Relaxed structures: Fm-3m NaH(100) on Pnma Ba3GeO(010)

5 cells of NaH(100) on 1 of Ba3GeO(010), with [031] along [001]; the film is strained by +0.8% and −0.2% in the plane and +0.1% along its normal. The learned potential PET-MAD placed the film on the substrate, for up to three pairs of terminations. DFT then relaxed up to 6 Å on each side of the interface, with the rest of the substrate held and the rest of the film rigid, and the same atoms of each slab alone.

The interface (30 Ba, 10 Ge, 40 H, 40 Na and 10 O atoms), relaxed in r2SCAN+rVV10:
130
Lattice="7.5074 0 0 0 7.5859 0 0 0 60.48" pbc="T T F"
O 4.145 3.684 7.697
Ba 5.199 1.669 7.759
Ba 5.694 5.381 7.867
Ba 2.91 3.92 9.837
Ba 0.664 0.147 10.017
Ge 7.208 3.423 9.995
Ge 3.862 7.307 10.094
Ba 5.333 1.646 12.249
Ba 5.843 5.399 12.225
O 0.057 7.572 12.579
O 3.684 3.782 12.674
Ba 1.61 2.164 13.07
Ba 2.143 5.957 13.07
Ge 3.682 0.236 15.342
Ba 4.296 3.687 15.342
Ge 0.071 4.029 15.342
Ba 6.965 7.48 15.342
Ba 1.61 2.164 17.615
Ba 2.143 5.957 17.615
O 0 0 18.017
O 3.754 3.793 18.017
Ba 5.364 1.629 18.42
Ba 5.897 5.422 18.42
Ba 0.542 0.106 20.693
Ge 7.436 3.557 20.693
Ba 3.212 3.899 20.693
Ge 3.825 7.35 20.693
Ba 5.364 1.629 22.965
Ba 5.897 5.422 22.965
O 0 0 23.368
O 3.754 3.793 23.368
Ba 1.61 2.164 23.77
Ba 2.143 5.957 23.77
Ge 3.682 0.236 26.043
Ba 4.296 3.687 26.043
Ge 0.071 4.029 26.043
Ba 6.965 7.48 26.043
Ba 1.61 2.164 28.316
Ba 2.143 5.957 28.316
O 3.742 3.798 28.693
O 0.031 0.008 28.774
Ba 5.372 1.656 29.125
Ba 5.875 5.436 29.105
Ge 7.36 3.531 31.336
Ge 3.803 7.368 31.34
Ba 0.627 0.154 31.421
Ba 3.054 3.895 31.421
Ba 5.807 5.578 33.37
Ba 5.281 1.857 33.522
O 4.024 3.964 33.787
H 7.466 0.103 34.362
Na 2.599 5.741 34.457
Na 1.504 2.128 34.967
H 3.667 1.295 35.863
H 6.456 2.605 36.017
Na 4.14 3.634 36.103
H 1.889 4.316 36.104
H 5.402 5.759 36.13
Na 5.809 0.378 36.346
Na 7.296 4.626 36.409
Na 3.43 1.147 38.381
H 4.293 3.446 38.493
Na 2.052 4.199 38.542
H 5.841 0.372 38.56
H 1.244 1.896 38.605
Na 6.537 2.62 38.594
H 7.3 4.963 38.606
Na 4.981 5.732 38.56
H 2.776 6.481 38.663
Na 0.615 7.224 38.711
Na 5.787 0.394 40.976
H 3.535 1.152 40.976
Na 1.283 1.911 40.976
H 6.538 2.669 40.976
Na 4.286 3.428 40.976
H 2.033 4.186 40.976
Na 7.289 4.945 40.976
H 5.036 5.704 40.976
Na 2.784 6.462 40.976
H 0.532 7.221 40.976
H 5.787 0.394 43.358
Na 3.535 1.152 43.358
H 1.283 1.911 43.358
Na 6.538 2.669 43.358
H 4.286 3.428 43.358
Na 2.033 4.186 43.358
H 7.289 4.945 43.358
Na 5.036 5.704 43.358
H 2.784 6.462 43.358
Na 0.532 7.221 43.358
Na 5.787 0.394 45.739
H 3.535 1.152 45.739
Na 1.283 1.911 45.739
H 6.538 2.669 45.739
Na 4.286 3.428 45.739
H 2.033 4.186 45.739
Na 7.289 4.945 45.739
H 5.036 5.704 45.739
Na 2.784 6.462 45.739
H 0.532 7.221 45.739
H 5.787 0.394 48.12
Na 3.535 1.152 48.12
H 1.283 1.911 48.12
Na 6.538 2.669 48.12
H 4.286 3.428 48.12
Na 2.033 4.186 48.12
H 7.289 4.945 48.12
Na 5.036 5.704 48.12
H 2.784 6.462 48.12
Na 0.532 7.221 48.12
Na 5.796 0.401 50.493
H 3.536 1.158 50.489
Na 1.292 1.918 50.493
H 6.539 2.675 50.489
Na 4.295 3.436 50.493
H 2.035 4.192 50.489
Na 7.298 4.953 50.493
H 5.038 5.709 50.489
Na 2.793 6.47 50.493
H 0.533 7.226 50.489
H 5.781 0.396 52.883
Na 3.535 1.154 52.861
H 1.277 1.913 52.883
Na 6.538 2.671 52.861
H 4.28 3.43 52.883
Na 2.034 4.188 52.861
H 7.283 4.947 52.883
Na 5.037 5.705 52.861
H 2.778 6.465 52.883
Na 0.532 7.223 52.861

The strained slab of Fm-3m NaH(100) alone (40 H and 40 Na atoms), relaxed in r2SCAN+rVV10:
80
Lattice="7.5074 0 0 0 7.5859 0 0 0 30.24" pbc="T T F"
Na 5.791 0.381 6.812
H 3.532 1.136 6.793
Na 1.286 1.897 6.811
H 6.534 2.653 6.801
Na 4.29 3.412 6.811
H 2.025 4.169 6.792
Na 7.291 4.931 6.811
H 5.033 5.684 6.796
Na 2.788 6.448 6.814
H 0.527 7.205 6.796
H 5.789 0.38 9.187
Na 3.539 1.134 9.183
H 1.284 1.896 9.186
Na 6.543 2.656 9.186
H 4.283 3.416 9.184
Na 2.043 4.17 9.181
H 7.291 4.934 9.184
Na 5.045 5.691 9.18
H 2.787 6.45 9.181
Na 0.538 7.203 9.182
Na 5.793 0.377 11.541
H 3.541 1.136 11.541
Na 1.289 1.894 11.541
H 6.544 2.653 11.541
Na 4.292 3.412 11.541
H 2.04 4.17 11.541
Na 7.295 4.929 11.541
H 5.043 5.687 11.541
Na 2.79 6.446 11.541
H 0.538 7.204 11.541
H 5.793 0.377 13.923
Na 3.541 1.136 13.923
H 1.289 1.894 13.923
Na 6.544 2.653 13.923
H 4.292 3.412 13.923
Na 2.04 4.17 13.923
H 7.295 4.929 13.923
Na 5.043 5.687 13.923
H 2.79 6.446 13.923
Na 0.538 7.204 13.923
Na 5.793 0.377 16.304
H 3.541 1.136 16.304
Na 1.289 1.894 16.304
H 6.544 2.653 16.304
Na 4.292 3.412 16.304
H 2.04 4.17 16.304
Na 7.295 4.929 16.304
H 5.043 5.687 16.304
Na 2.79 6.446 16.304
H 0.538 7.204 16.304
H 5.793 0.377 18.685
Na 3.541 1.136 18.685
H 1.289 1.894 18.685
Na 6.544 2.653 18.685
H 4.292 3.412 18.685
Na 2.04 4.17 18.685
H 7.295 4.929 18.685
Na 5.043 5.687 18.685
H 2.79 6.446 18.685
Na 0.538 7.204 18.685
Na 5.802 0.385 21.058
H 3.542 1.141 21.054
Na 1.298 1.902 21.058
H 6.545 2.658 21.054
Na 4.301 3.419 21.058
H 2.041 4.176 21.054
Na 7.304 4.936 21.058
H 5.044 5.693 21.054
Na 2.8 6.453 21.058
H 0.539 7.21 21.054
H 5.788 0.379 23.448
Na 3.541 1.137 23.426
H 1.283 1.897 23.448
Na 6.544 2.654 23.426
H 4.286 3.414 23.448
Na 2.04 4.172 23.426
H 7.289 4.931 23.448
Na 5.043 5.689 23.426
H 2.785 6.448 23.448
Na 0.538 7.206 23.426
